Monoclinic Na4Cd2S2TeSe from first principles

Na4Cd2S2TeSe was modelled from Na2CdSTe (P3m1; itself a constructed crystal) by replacing 50% of the Te by Se in an ordered pattern.

How was it computed?
We optimised the atoms and lattice with plane-wave r2SCAN in our DFT code, keeping the symmetry. We then ran the hybrid HSE06 (our DFT code) on the result. For comparison we relaxed it with PBEsol (our DFT code).

Computing times, on virtual CPUs of a shared AMD EPYC server
Method | k-points | One run
r2SCAN (our DFT code) | 6×6×6 | 3.1 min on 1 CPU
PBEsol (our DFT code) | 6×6×6 | 2.1 min on 1 CPU
rSCAN (VASP) | 6×6×6 | not given
TASK (VASP) | 6×6×6 | not given
HSE06 (our DFT code) | 3×3×3 | 43 s on 2 CPUs
DD-PBE0 (our DFT code) | 3×3×3 | 48 s on 2 CPUs
One run is the wall time to compute the 10-atom cell from scratch, at fixed geometry with those k-points, plus any analysis of its bands, orbitals and charges, which differs between methods. One run of DD-PBE0 (our DFT code) leaves out the run for its permittivity.

Spin-orbit coupling is left out of the properties listed below, though the crystal holds Te. The formation energy's elemental references include the S8 molecule.

What does the calculation predict?
Property | r2SCAN | HSE06 | PBEsol
Band gap (eV) | 1.63 | 2.02 | 1.07
Formation energy (eV/atom) | −1.054 | n/a | −0.855
Volume per atom (Å³) | 25.08 | n/a | 24.54
Mean static permittivity | 11.4 | n/a | n/a
Bulk modulus (GPa) | n/a | n/a | 29
Harmonic-mean electron mass (m_e) | 0.167 | n/a | 0.125

In r2SCAN the gap is direct in this ordered cell; the valence edge is mainly S p and Te p. TASK in the program VASP disagrees on the band gap, giving 2.54 eV.

What is known of its stability?
At 0 K, r2SCAN finds no imaginary vibration at the zone centre. Its r2SCAN energy of mixing from Na2CdSTe and Na2CdSSe in the P3m1 structure is +3 meV/atom.

Where are the atoms?
The crystal is monoclinic (Cm). Its primitive cell in fractional coordinates:
a, b, c = 4.52, 7.826, 8.412 Å; α, β, γ = 117.82°, 74.42°, 90°
Na 0.9962 0.0015 0.0077
Na 0.5005 0.5016 0.9989
Na 0.1387 0.184 0.7226
Na 0.6422 0.7006 0.7156
S 0.5367 0.1296 0.9265
S 0.0361 0.6303 0.9278
Cd 0.8569 0.8011 0.2862
Cd 0.3568 0.3196 0.2865
Se 0.2866 0.7141 0.4267
Te 0.7761 0.2241 0.4477